Relaxed structures from a DFT study of these cases:
- N on O's site with added H near the interface of amorphous Al2O3 on bixbyite In2O3(001)
- N on O's site near the interface of amorphous Al2O3 on bixbyite In2O3(001)

They can include metastable forms and reference structures, such as a clean host or a free molecule. Learned potentials proposed many of the starting structures, and made any amorphous part.

A periodic cell (Al44In48NO137, charge -1), relaxed in r2SCAN:
230
Lattice="10.1571 0 0 0 10.1571 0 0 0 26.5713" pbc="T T T"
O 9.601 3.173 0
O 6.567 4.006 0.149
O 1.97 4.533 0.195
O 3.878 9.418 0.337
In 2.652 7.724 0.919
In 0.104 4.939 1.027
In 7.594 7.717 1.137
In 0.212 9.8 1.077
In 7.891 2.669 1.152
In 2.718 2.804 1.182
In 5.297 5.395 1.174
In 5.273 0.541 1.259
O 9.315 1.214 2.113
O 1.183 6.413 2.133
O 6.306 9.073 2.13
O 4.199 4.012 2.231
O 3.987 6.766 2.296
O 1.716 9.132 2.415
O 3.645 1.325 2.535
O 8.762 4.131 2.483
O 6.754 6.3 2.499
O 9.062 8.631 2.468
O 6.494 1.713 2.639
O 1.375 3.614 2.644
In 7.821 0.101 3.332
In 2.645 5.228 3.303
In 0.474 7.739 3.649
In 5.497 7.733 3.647
In 9.979 2.675 3.68
In 4.902 2.664 3.76
In 2.647 0.146 3.981
In 7.775 5.216 4.042
O 3.989 8.709 4.743
O 1.338 1.701 4.831
O 6.427 3.672 4.825
O 9.088 6.803 4.8
O 6.771 9.177 4.849
O 8.731 1.268 4.871
O 3.641 4.133 4.905
O 1.72 6.346 4.877
O 6.302 6.431 5.226
O 1.233 9.108 5.207
O 4.078 1.327 5.274
O 9.193 4.029 5.259
In 0.138 0.496 6.228
In 2.669 2.706 6.23
In 7.761 2.697 6.234
In 5.203 4.899 6.24
In 0.136 5.587 6.229
In 2.654 7.777 6.217
In 7.735 7.776 6.21
In 5.213 9.96 6.203
O 6.315 1.365 7.181
O 1.252 4.053 7.206
O 4.083 6.444 7.2
O 9.16 9.123 7.175
O 3.62 9.214 7.536
O 1.697 1.291 7.581
O 9.098 1.733 7.647
O 6.782 4.133 7.561
O 8.707 6.364 7.556
O 1.313 6.823 7.647
O 6.39 8.751 7.62
O 4.006 3.67 7.673
In 7.728 0.173 8.413
In 2.666 5.257 8.444
In 0.473 2.72 8.773
In 5.554 2.721 8.788
In 4.843 7.807 8.762
In 9.92 7.795 8.775
In 2.659 0.184 9.109
In 7.735 5.27 9.109
O 6.771 1.306 9.946
O 3.99 1.762 9.94
O 9.086 3.684 9.873
O 6.393 6.853 9.852
O 1.306 8.78 9.868
O 8.689 9.224 9.94
O 1.686 4.152 9.981
O 3.616 6.403 9.974
O 6.333 4.093 10.314
O 9.157 6.457 10.34
O 4.072 9.181 10.306
O 1.232 1.389 10.354
In 5.171 0.564 11.341
In 7.752 2.742 11.301
In 0.103 4.908 11.312
In 5.234 5.648 11.329
In 7.681 7.816 11.331
In 2.667 7.852 11.303
In 0.095 10.022 11.305
In 2.654 2.72 11.357
O 4.11 4.07 12.196
O 1.212 6.465 12.32
O 6.229 9.168 12.255
O 9.152 1.402 12.375
O 6.765 6.393 12.639
O 9.082 8.8 12.636
O 1.681 9.238 12.623
O 6.384 1.855 12.652
O 1.313 3.688 12.739
O 8.711 4.154 12.656
O 4.003 6.917 12.711
O 3.599 1.351 12.855
In 7.641 0.145 13.427
In 2.687 5.314 13.386
In 0.405 7.774 13.809
In 4.885 2.781 13.907
In 9.944 2.784 13.936
In 5.367 7.788 14.135
In 7.824 5.343 14.183
In 2.558 0.127 14.271
O 3.687 4.26 14.838
O 8.925 7.014 14.825
O 6.984 8.955 14.87
O 1.097 1.584 15.124
O 6.657 3.544 15.117
O 5.716 1.187 15.196
O 8.656 1.183 15.181
O 2.076 6.433 15.234
O 6.046 6.092 15.269
O 1.043 9.113 15.321
O 9.326 4.221 15.362
N 3.851 8.881 15.393
Al 7.174 1.959 15.799
Al 8.075 8.123 15.929
Al 10.13 0.295 16.079
Al 4.66 0.194 16.22
Al 6.018 4.722 16.332
Al 3.044 5.052 16.306
Al 2.46 7.858 16.289
O 3.363 1.364 16.459
O 1.561 4.077 16.584
Al 1.881 2.243 16.788
Al 10.092 4.864 16.806
O 9.165 9.157 16.896
O 4.601 4.066 17.139
O 7.099 7.635 17.29
O 7.46 4.822 17.403
O 9.632 6.486 17.385
O 0.61 1.167 17.545
O 3.288 6.383 17.475
O 7.315 2.051 17.559
O 5.659 9.955 17.581
O 1.56 8.471 17.806
Al 7.823 6.36 18.259
Al 9.927 8.136 18.25
Al 7.995 3.454 18.444
O 9.751 3.955 18.433
Al 5.973 8.338 18.5
O 2.392 2.838 18.571
Al 4.133 3.195 18.582
Al 6.552 0.827 18.735
O 4.268 8.216 19.009
O 6.174 6.498 19.197
Al 2.612 8.728 19.207
Al 0.785 0.757 19.272
Al 3.865 6.419 19.254
O 5.008 1.81 19.395
Al 1.072 3.61 19.501
O 8.841 7.113 19.561
O 6.915 9.396 19.568
O 9.843 9.534 19.578
O 2.468 0.25 19.723
O 6.907 3.872 19.731
O 4.218 4.591 19.675
O 7.736 1.444 20.045
O 2.195 7.237 20.038
O 0.303 2.178 20.242
Al 5.986 5.294 20.543
Al 8.303 9.829 20.632
O 1.826 4.729 20.65
Al 3.95 0.993 20.758
Al 6.508 2.552 20.932
O 4.447 6.382 21.135
Al 8.512 6.848 21.276
Al 1.551 6.341 21.401
O 3.11 2.422 21.519
Al 3.658 4.223 21.478
Al 9.322 2.274 21.648
O 5.562 1.207 21.746
O 7.296 5.695 21.716
O 5.461 3.948 21.771
O 7.873 8.426 21.842
O 3.751 9.493 21.769
O 9.194 0.528 22.03
O 10.022 6.181 21.974
O 7.796 2.964 22.114
Al 4.037 7.729 22.176
O 0.234 3.389 22.591
O 2.386 7.299 22.708
Al 1.928 2.809 22.919
O 1.5 0.937 22.964
Al 6.927 4.257 23.056
O 2.859 4.449 23.082
Al 2.952 10.142 23.19
Al 0.018 0.044 23.406
Al 9.97 4.982 23.363
Al 6.934 8.325 23.368
Al 5.727 1.191 23.489
O 5.219 7.758 23.515
O 0.131 8.531 23.934
O 6.889 10.033 24.018
O 4.106 0.906 24.134
O 8.44 4.702 24.13
O 6.167 2.733 24.171
O 6.119 5.392 24.161
O 7.954 7.389 24.438
Al 1.768 7.622 24.449
O 0.907 5.84 24.493
O 2.529 9.274 24.611
O 1.719 3.008 24.699
O 9.496 1.012 24.79
Al 4.867 6.379 24.897
Al 2.445 4.781 25.026
Al 7.506 5.795 25.243
O 3.158 6.768 25.331
Al 7.926 0.342 25.399
Al 9.464 7.767 25.393
Al 0.474 2.182 25.605
Al 5.345 3.227 25.638
O 4.233 4.605 25.585
Al 3.226 0.414 25.742
O 6.063 6.751 26.283
O 0.892 8.043 26.31
O 8.622 9.134 26.319
O 4.244 1.96 26.442
O 6.943 1.168 26.537
O 8.815 6.324 26.522
O 1.593 1.084 26.554

A periodic cell (Al44In48NO137, net moment 1 μB), relaxed in r2SCAN:
230
Lattice="10.1571 0 0 0 10.1571 0 0 0 26.5713" pbc="T T T"
O 9.605 3.187 0.002
O 6.578 4.029 0.137
O 1.975 4.542 0.206
O 3.883 9.428 0.338
In 2.66 7.734 0.922
In 0.107 4.952 1.03
In 7.895 2.683 1.149
In 7.599 7.727 1.141
In 0.218 9.809 1.077
In 2.723 2.811 1.185
In 5.304 5.405 1.181
In 5.28 0.55 1.257
O 9.321 1.223 2.111
O 1.192 6.421 2.135
O 6.312 9.083 2.135
O 4.208 4.019 2.233
O 3.994 6.774 2.304
O 1.724 9.14 2.417
O 3.656 1.332 2.537
O 8.77 4.138 2.485
O 6.762 6.309 2.504
O 9.07 8.639 2.471
O 6.504 1.723 2.638
O 1.387 3.62 2.651
In 7.828 0.108 3.326
In 2.655 5.235 3.3
In 0.483 7.747 3.646
In 5.506 7.737 3.645
In 9.989 2.678 3.672
In 4.912 2.669 3.756
In 2.659 0.15 3.977
In 7.785 5.22 4.038
O 4.003 8.714 4.75
O 1.348 1.704 4.832
O 6.438 3.676 4.826
O 9.101 6.805 4.8
O 8.742 1.268 4.871
O 3.652 4.139 4.908
O 1.733 6.349 4.879
O 6.785 9.183 4.852
O 6.313 6.436 5.231
O 1.248 9.11 5.21
O 4.091 1.331 5.278
O 9.205 4.03 5.258
In 0.151 0.498 6.217
In 2.681 2.708 6.22
In 7.775 2.696 6.22
In 5.216 4.9 6.232
In 0.153 5.586 6.214
In 2.671 7.779 6.209
In 7.749 7.777 6.2
In 5.227 9.961 6.195
O 6.33 1.363 7.181
O 1.264 4.055 7.208
O 4.099 6.443 7.208
O 9.177 9.124 7.172
O 3.638 9.212 7.545
O 1.71 1.292 7.585
O 9.109 1.733 7.646
O 6.794 4.126 7.559
O 8.729 6.366 7.553
O 1.336 6.824 7.647
O 6.408 8.752 7.624
O 4.017 3.668 7.677
In 7.747 0.172 8.396
In 2.679 5.255 8.432
In 9.948 7.798 8.748
In 0.489 2.716 8.76
In 5.567 2.707 8.767
In 4.86 7.808 8.75
In 2.674 0.184 9.102
In 7.762 5.254 9.084
O 6.411 6.836 9.841
O 6.784 1.288 9.948
O 4.008 1.758 9.949
O 9.106 3.677 9.876
O 1.322 8.781 9.879
O 8.717 9.227 9.932
O 1.706 4.152 9.982
O 3.627 6.401 9.985
O 6.354 4.071 10.305
O 9.187 6.451 10.325
O 4.087 9.175 10.319
O 1.248 1.388 10.361
In 5.192 0.554 11.325
In 2.665 2.721 11.344
In 7.766 2.725 11.286
In 0.125 4.904 11.298
In 5.239 5.614 11.267
In 7.738 7.804 11.271
In 2.673 7.856 11.299
In 0.11 10.02 11.3
O 4.122 4.074 12.2
O 6.266 9.134 12.234
O 1.231 6.468 12.324
O 9.163 1.395 12.377
O 8.723 4.147 12.646
O 6.803 6.359 12.596
O 9.091 8.795 12.642
O 1.688 9.234 12.649
O 6.395 1.827 12.655
O 1.329 3.687 12.742
O 4.022 6.928 12.725
O 3.605 1.349 12.872
In 7.66 0.138 13.423
In 2.692 5.314 13.389
In 0.42 7.768 13.829
In 4.895 2.788 13.893
In 9.941 2.791 13.916
In 5.59 7.674 13.884
In 7.857 5.312 14.19
In 2.501 0.196 14.266
O 3.699 4.275 14.841
O 8.885 7.046 14.802
O 6.897 8.955 14.882
O 1.04 1.59 15.129
O 6.653 3.546 15.11
O 5.691 1.205 15.218
O 8.623 1.156 15.18
O 6.062 6.095 15.246
O 2.041 6.44 15.232
O 9.322 4.216 15.362
O 1.063 9.119 15.361
N 3.717 8.935 15.555
Al 7.164 1.962 15.806
Al 8.029 8.121 15.937
Al 10.1 0.297 16.098
Al 4.667 0.232 16.266
Al 6.008 4.725 16.325
Al 3.03 5.03 16.314
O 3.29 1.321 16.37
Al 2.37 7.793 16.386
O 1.539 4.069 16.564
Al 1.84 2.248 16.798
Al 10.071 4.861 16.818
O 9.138 9.15 16.886
O 4.587 4.067 17.14
O 7.071 7.637 17.302
O 7.445 4.821 17.4
O 9.608 6.49 17.372
O 3.215 6.368 17.49
O 0.587 1.166 17.557
O 7.302 2.054 17.561
O 5.655 9.96 17.603
O 1.505 8.462 17.862
Al 7.801 6.357 18.27
Al 9.879 8.137 18.281
O 9.741 3.953 18.431
O 2.39 2.846 18.549
Al 7.979 3.453 18.458
Al 5.956 8.33 18.538
Al 4.13 3.222 18.609
Al 6.541 0.836 18.758
O 4.234 8.206 18.992
O 6.182 6.513 19.217
Al 2.587 8.738 19.246
Al 0.755 0.757 19.291
Al 3.8 6.425 19.293
O 4.984 1.814 19.385
Al 1.067 3.613 19.508
O 8.835 7.112 19.563
O 6.889 9.405 19.595
O 9.802 9.545 19.586
O 2.444 0.264 19.728
O 6.883 3.886 19.73
O 4.201 4.615 19.684
O 7.721 1.462 20.044
O 2.183 7.238 20.067
O 0.292 2.188 20.248
O 1.817 4.739 20.642
Al 5.978 5.318 20.562
Al 8.28 9.843 20.659
Al 3.944 1.006 20.77
Al 6.509 2.574 20.948
O 4.441 6.402 21.142
Al 8.512 6.857 21.29
Al 1.55 6.335 21.439
O 3.103 2.438 21.517
Al 3.656 4.229 21.493
O 5.559 1.224 21.746
Al 9.328 2.29 21.672
O 7.295 5.704 21.724
O 5.455 3.963 21.776
O 3.74 9.504 21.765
O 7.87 8.433 21.852
O 9.185 0.544 22.039
O 10.017 6.185 21.988
O 7.798 2.985 22.115
Al 4.034 7.743 22.197
O 0.235 3.404 22.603
O 2.385 7.312 22.726
Al 1.925 2.82 22.93
O 1.494 0.949 22.959
Al 6.927 4.268 23.073
O 2.843 4.47 23.076
Al 2.944 10.152 23.194
Al 0.015 0.053 23.415
Al 9.964 4.992 23.385
Al 6.934 8.332 23.384
Al 5.726 1.2 23.494
O 5.217 7.774 23.527
O 0.127 8.54 23.938
O 6.891 10.045 24.02
O 4.103 0.919 24.13
O 8.435 4.705 24.145
O 6.165 2.746 24.166
O 6.116 5.408 24.165
O 7.953 7.391 24.447
O 0.906 5.849 24.506
Al 1.764 7.638 24.47
O 2.525 9.29 24.618
O 1.726 3.018 24.706
O 9.499 1.025 24.795
Al 4.866 6.39 24.909
Al 2.443 4.795 25.04
Al 7.5 5.797 25.263
O 3.157 6.782 25.345
Al 7.928 0.354 25.403
Al 9.461 7.775 25.4
Al 0.479 2.192 25.613
Al 5.348 3.24 25.639
O 4.231 4.615 25.583
Al 3.229 0.427 25.747
O 6.062 6.763 26.292
O 0.893 8.051 26.311
O 8.623 9.145 26.323
O 4.249 1.971 26.442
O 6.943 1.186 26.534
O 8.816 6.333 26.531
O 1.598 1.095 26.56

A periodic cell (Al44In48NO137, net moment 1 μB), relaxed in r2SCAN:
230
Lattice="10.1571 0 0 0 10.1571 0 0 0 26.5713" pbc="T T T"
O 6.515 4.036 0.135
O 1.977 4.539 0.263
O 3.888 9.474 0.35
In 2.677 7.775 0.937
In 7.893 2.703 1.121
In 0.097 4.97 1.068
In 7.607 7.762 1.137
In 0.222 9.842 1.063
In 2.716 2.802 1.223
In 5.343 5.439 1.238
In 5.296 0.583 1.251
O 9.324 1.25 2.1
O 1.198 6.446 2.142
O 6.314 9.106 2.133
O 4.206 4.045 2.233
O 4.005 6.802 2.324
O 1.723 9.177 2.415
O 3.663 1.349 2.546
O 8.75 4.149 2.482
O 6.788 6.348 2.52
O 9.074 8.67 2.47
O 6.508 1.751 2.631
O 1.378 3.64 2.675
In 7.829 0.132 3.324
In 2.654 5.258 3.31
In 0.48 7.773 3.648
In 9.978 2.69 3.682
In 5.513 7.772 3.66
In 4.915 2.688 3.763
In 2.658 0.169 3.989
In 7.787 5.238 4.054
O 1.343 1.717 4.837
O 6.436 3.695 4.829
O 9.1 6.826 4.805
O 3.998 8.736 4.758
O 8.737 1.285 4.872
O 3.65 4.154 4.909
O 1.726 6.369 4.884
O 6.784 9.206 4.855
O 6.31 6.453 5.235
O 1.241 9.126 5.212
O 4.089 1.35 5.282
O 9.2 4.046 5.262
In 0.144 0.51 6.225
In 2.674 2.723 6.225
In 7.767 2.711 6.23
In 5.209 4.917 6.239
In 0.147 5.605 6.223
In 2.661 7.795 6.218
In 7.745 7.794 6.209
In 5.219 9.978 6.206
O 6.324 1.377 7.185
O 1.255 4.067 7.207
O 4.089 6.458 7.205
O 9.171 9.136 7.184
O 3.628 9.226 7.549
O 1.703 1.303 7.589
O 9.1 1.742 7.647
O 6.784 4.141 7.561
O 8.716 6.377 7.559
O 6.398 8.764 7.626
O 4.008 3.681 7.678
O 1.322 6.84 7.655
In 7.739 0.18 8.406
In 2.669 5.268 8.434
In 0.478 2.727 8.763
In 5.553 2.721 8.773
In 4.851 7.814 8.757
In 9.928 7.803 8.769
In 2.659 0.188 9.109
In 7.742 5.271 9.096
O 6.769 1.298 9.944
O 3.997 1.759 9.947
O 9.09 3.685 9.87
O 6.398 6.851 9.855
O 1.306 8.784 9.895
O 1.69 4.16 9.979
O 3.617 6.407 9.975
O 8.694 9.23 9.951
O 6.335 4.086 10.308
O 9.162 6.461 10.34
O 4.071 9.178 10.319
O 1.232 1.39 10.365
In 5.186 0.549 11.323
In 2.655 2.728 11.332
In 7.747 2.73 11.28
In 0.106 4.911 11.296
In 5.224 5.633 11.291
In 7.707 7.809 11.315
In 2.664 7.851 11.303
In 0.095 10.02 11.31
O 4.112 4.063 12.191
O 1.214 6.467 12.326
O 6.234 9.142 12.258
O 9.138 1.394 12.376
O 8.692 4.16 12.627
O 6.753 6.391 12.634
O 6.386 1.829 12.65
O 1.306 3.675 12.731
O 3.99 6.901 12.71
O 9.101 8.794 12.662
O 1.696 9.242 12.67
O 3.604 1.343 12.865
In 7.639 0.119 13.435
In 2.675 5.296 13.38
In 0.442 7.762 13.848
In 4.899 2.78 13.884
In 9.896 2.794 13.893
In 5.451 7.704 14.014
In 7.825 5.332 14.172
In 2.463 0.273 14.256
O 3.665 4.226 14.825
O 8.915 7.022 14.804
O 6.928 8.927 14.891
O 0.983 1.583 15.105
O 6.645 3.511 15.108
O 8.612 1.124 15.193
O 5.685 1.157 15.201
O 2.029 6.391 15.247
O 9.296 4.213 15.325
O 6.047 6.064 15.263
O 1.192 9.095 15.384
N 3.91 8.691 15.533
Al 7.146 1.925 15.801
Al 8.049 8.09 15.935
Al 10.106 0.271 16.089
Al 4.67 0.144 16.22
O 3.247 1.201 16.215
Al 6.012 4.691 16.325
Al 3.011 4.981 16.3
Al 2.418 7.731 16.411
O 1.523 4.013 16.548
Al 1.851 2.195 16.751
Al 10.058 4.824 16.779
O 9.202 9.092 16.858
O 4.585 4.005 17.106
O 7.102 7.62 17.313
O 7.434 4.799 17.403
O 9.615 6.444 17.366
O 0.616 1.115 17.536
O 3.186 6.289 17.509
O 7.268 2.016 17.557
O 5.604 9.915 17.615
O 1.548 8.392 17.902
O 9.713 3.872 18.35
Al 7.846 6.333 18.275
Al 9.92 8.084 18.287
Al 7.958 3.418 18.436
O 2.426 2.752 18.479
Al 4.146 3.183 18.583
Al 5.964 8.265 18.562
Al 6.528 0.798 18.755
O 4.235 8.113 18.996
Al 0.779 0.711 19.27
Al 3.692 6.354 19.324
O 6.285 6.509 19.26
Al 2.602 8.682 19.314
O 4.992 1.789 19.386
Al 1.052 3.557 19.376
O 4.239 4.58 19.648
O 8.904 7.074 19.569
O 6.89 9.382 19.593
O 9.814 9.515 19.563
O 2.465 0.229 19.735
O 6.9 3.861 19.738
O 7.736 1.44 20.043
O 0.309 2.154 20.2
O 2.221 7.215 20.199
O 1.79 4.744 20.377
Al 6.028 5.322 20.573
Al 8.303 9.797 20.644
Al 3.953 0.982 20.77
Al 6.509 2.554 20.944
O 4.461 6.358 21.144
Al 8.596 6.811 21.299
Al 3.699 4.201 21.398
O 3.125 2.441 21.515
Al 9.292 2.26 21.593
Al 1.681 6.132 21.574
O 5.56 1.212 21.744
O 7.356 5.667 21.741
O 5.462 3.956 21.779
O 7.91 8.391 21.842
O 3.755 9.505 21.772
O 9.208 0.52 22.013
O 10.088 6.137 22.027
O 7.782 2.939 22.127
Al 4.041 7.73 22.181
O 0.175 3.385 22.541
O 2.594 4.67 22.733
Al 1.866 2.865 22.826
O 2.43 7.337 22.798
O 1.514 0.979 22.964
Al 6.956 4.251 23.083
Al 2.96 0.007 23.202
Al 0.032 0.074 23.405
Al 9.979 4.966 23.407
Al 6.959 8.317 23.369
Al 5.751 1.196 23.489
O 5.236 7.761 23.512
O 0.14 8.567 23.951
O 6.918 10.039 24.003
O 4.13 0.926 24.134
O 6.179 2.744 24.17
O 8.453 4.683 24.176
O 6.143 5.407 24.167
O 7.971 7.389 24.453
Al 1.782 7.689 24.489
O 1.708 3.152 24.614
O 0.887 5.881 24.561
O 2.527 9.335 24.643
O 9.516 1.06 24.782
Al 4.858 6.38 24.889
Al 2.373 4.879 25.142
Al 7.511 5.804 25.264
Al 7.949 0.369 25.386
O 4.157 4.605 25.373
O 3.153 6.812 25.417
Al 9.478 7.781 25.401
Al 0.498 2.258 25.566
Al 5.303 3.273 25.595
Al 3.247 0.468 25.747
O 6.045 6.752 26.293
O 0.897 8.089 26.332
O 8.633 9.16 26.313
O 4.245 2.011 26.442
O 1.615 1.171 26.523
O 6.964 1.186 26.529
O 8.814 6.347 26.549
O 9.618 3.224 26.56

A periodic cell (Al44In48NO137, charge +1), relaxed in r2SCAN:
230
Lattice="10.1571 0 0 0 10.1571 0 0 0 26.5713" pbc="T T T"
O 6.66 4.103 0.057
O 2.079 4.532 0.165
O 3.899 9.378 0.323
In 0.151 4.944 1.029
In 2.637 7.736 0.956
In 7.928 2.697 1.148
In 0.208 9.795 1.073
In 2.746 2.761 1.19
In 5.291 5.407 1.173
In 7.612 7.715 1.168
In 5.283 0.521 1.269
O 9.32 1.226 2.083
O 1.199 6.409 2.122
O 6.32 9.074 2.135
O 4.232 3.988 2.206
O 3.986 6.757 2.301
O 1.715 9.133 2.411
O 3.664 1.303 2.538
O 8.787 4.145 2.471
O 6.751 6.292 2.495
O 9.077 8.639 2.472
O 6.515 1.728 2.607
O 1.385 3.62 2.595
In 7.83 0.11 3.337
In 2.667 5.219 3.31
In 9.996 2.68 3.676
In 0.479 7.738 3.66
In 5.505 7.73 3.66
In 4.923 2.653 3.764
In 2.657 0.139 3.993
In 7.782 5.213 4.043
O 3.993 8.703 4.744
O 1.351 1.706 4.816
O 6.441 3.668 4.82
O 9.092 6.8 4.796
O 6.779 9.178 4.847
O 8.748 1.272 4.859
O 3.654 4.123 4.889
O 1.724 6.341 4.865
O 9.205 4.025 5.247
O 6.311 6.426 5.223
O 1.24 9.107 5.205
O 4.089 1.322 5.273
In 0.144 0.493 6.225
In 2.678 2.7 6.228
In 7.771 2.694 6.232
In 5.212 4.895 6.239
In 0.14 5.582 6.227
In 2.66 7.771 6.218
In 7.742 7.773 6.211
In 5.219 9.956 6.208
O 6.325 1.36 7.178
O 1.257 4.047 7.199
O 4.088 6.437 7.197
O 9.167 9.12 7.177
O 3.625 9.208 7.538
O 1.701 1.285 7.575
O 9.102 1.727 7.641
O 6.786 4.126 7.557
O 8.713 6.358 7.554
O 1.317 6.819 7.643
O 6.396 8.744 7.622
O 4.011 3.664 7.665
In 7.735 0.166 8.408
In 2.668 5.249 8.435
In 0.475 2.713 8.764
In 5.555 2.709 8.776
In 4.846 7.801 8.757
In 9.923 7.789 8.769
In 2.657 0.176 9.104
In 7.737 5.261 9.1
O 6.768 1.291 9.945
O 3.991 1.753 9.94
O 9.086 3.675 9.87
O 6.391 6.842 9.858
O 1.302 8.774 9.877
O 8.689 9.219 9.95
O 1.686 4.146 9.977
O 3.613 6.395 9.971
O 6.332 4.08 10.309
O 9.152 6.452 10.34
O 4.068 9.17 10.311
O 1.229 1.379 10.354
In 5.174 0.55 11.325
In 2.648 2.712 11.339
In 7.748 2.728 11.285
In 0.1 4.901 11.296
In 5.223 5.628 11.3
In 2.657 7.845 11.292
In 7.688 7.806 11.317
In 0.09 10.013 11.305
O 4.105 4.058 12.193
O 1.206 6.457 12.319
O 6.221 9.148 12.265
O 9.143 1.391 12.377
O 6.381 1.838 12.649
O 8.699 4.151 12.646
O 1.674 9.228 12.645
O 1.308 3.677 12.735
O 6.743 6.395 12.651
O 3.987 6.901 12.703
O 9.075 8.787 12.663
O 3.594 1.342 12.864
In 7.632 0.141 13.423
In 2.674 5.296 13.374
In 0.423 7.763 13.812
In 4.883 2.78 13.885
In 9.925 2.784 13.91
In 5.4 7.745 14.038
In 7.808 5.321 14.174
In 2.531 0.165 14.262
O 3.699 4.274 14.834
O 8.912 7.016 14.839
O 6.944 8.928 14.87
O 1.052 1.573 15.115
O 6.636 3.544 15.11
O 5.705 1.179 15.201
O 8.629 1.161 15.185
O 2.038 6.425 15.232
O 6.052 6.109 15.287
O 9.299 4.213 15.352
N 3.833 8.855 15.413
O 1.083 9.098 15.36
Al 7.159 1.962 15.799
Al 8.039 8.109 15.943
Al 10.11 0.305 16.077
Al 4.659 0.185 16.22
Al 5.992 4.716 16.327
Al 3.019 5.035 16.297
Al 2.427 7.819 16.324
O 3.306 1.312 16.379
O 1.537 4.056 16.559
Al 1.852 2.234 16.78
Al 10.071 4.844 16.795
O 9.171 9.134 16.869
O 4.575 4.051 17.135
O 7.086 7.649 17.319
O 7.431 4.817 17.406
O 9.606 6.484 17.357
O 0.587 1.164 17.546
O 3.236 6.364 17.479
O 7.289 2.05 17.559
O 5.621 9.944 17.6
O 1.533 8.454 17.83
Al 7.788 6.348 18.273
Al 9.909 8.129 18.262
O 9.733 3.956 18.424
Al 7.971 3.45 18.451
Al 5.944 8.326 18.537
O 2.381 2.83 18.551
Al 4.118 3.205 18.593
Al 6.528 0.827 18.739
O 4.231 8.188 19.017
O 6.191 6.514 19.233
Al 2.583 8.727 19.231
Al 0.757 0.754 19.274
Al 3.776 6.407 19.274
O 4.989 1.818 19.395
Al 1.055 3.602 19.493
O 8.851 7.073 19.558
O 6.888 9.4 19.585
O 9.809 9.53 19.57
O 2.443 0.253 19.721
O 6.89 3.89 19.742
O 4.194 4.602 19.674
O 7.72 1.454 20.037
O 2.156 7.226 20.054
O 0.282 2.179 20.244
O 1.804 4.721 20.647
Al 5.951 5.303 20.555
Al 8.283 9.833 20.637
Al 3.926 0.993 20.758
Al 6.485 2.553 20.926
O 4.412 6.375 21.143
Al 8.485 6.827 21.28
Al 1.509 6.323 21.421
O 3.084 2.421 21.517
Al 3.63 4.221 21.477
Al 9.293 2.275 21.65
O 5.543 1.199 21.737
O 5.428 3.943 21.771
O 7.237 5.709 21.769
O 7.878 8.416 21.838
O 3.72 9.489 21.76
O 9.169 0.529 22.034
O 9.979 6.148 21.989
O 7.768 2.972 22.108
Al 3.997 7.732 22.165
O 0.199 3.377 22.616
O 2.349 7.295 22.711
Al 1.9 2.794 22.912
O 1.48 0.923 22.968
Al 6.865 4.231 23.064
O 2.835 4.451 23.075
Al 2.93 10.129 23.192
Al 10.151 0.035 23.409
Al 9.903 4.961 23.389
Al 6.961 8.327 23.368
Al 5.717 1.171 23.476
O 5.22 7.796 23.494
O 0.083 8.518 23.942
O 6.897 10.03 24.019
O 4.104 0.875 24.135
O 6.15 2.724 24.147
O 8.351 4.686 24.145
O 5.982 5.357 24.212
O 0.871 5.806 24.501
O 7.893 7.325 24.461
Al 1.729 7.606 24.461
O 2.521 9.245 24.61
O 1.739 2.993 24.692
O 9.498 1.014 24.803
Al 2.461 4.776 24.949
Al 4.888 6.585 24.876
O 3.16 6.707 25.268
Al 7.922 0.359 25.403
Al 7.446 5.7 25.354
Al 9.417 7.74 25.397
Al 0.502 2.165 25.597
O 4.237 4.5 25.62
Al 3.236 0.38 25.74
Al 5.416 3.141 25.677
O 6.027 6.786 26.296
O 0.885 8.005 26.293
O 8.598 9.134 26.32
O 6.927 1.262 26.486
O 4.273 1.917 26.457
O 8.8 6.309 26.548
O 1.614 1.068 26.551
O 9.665 3.208 26.558
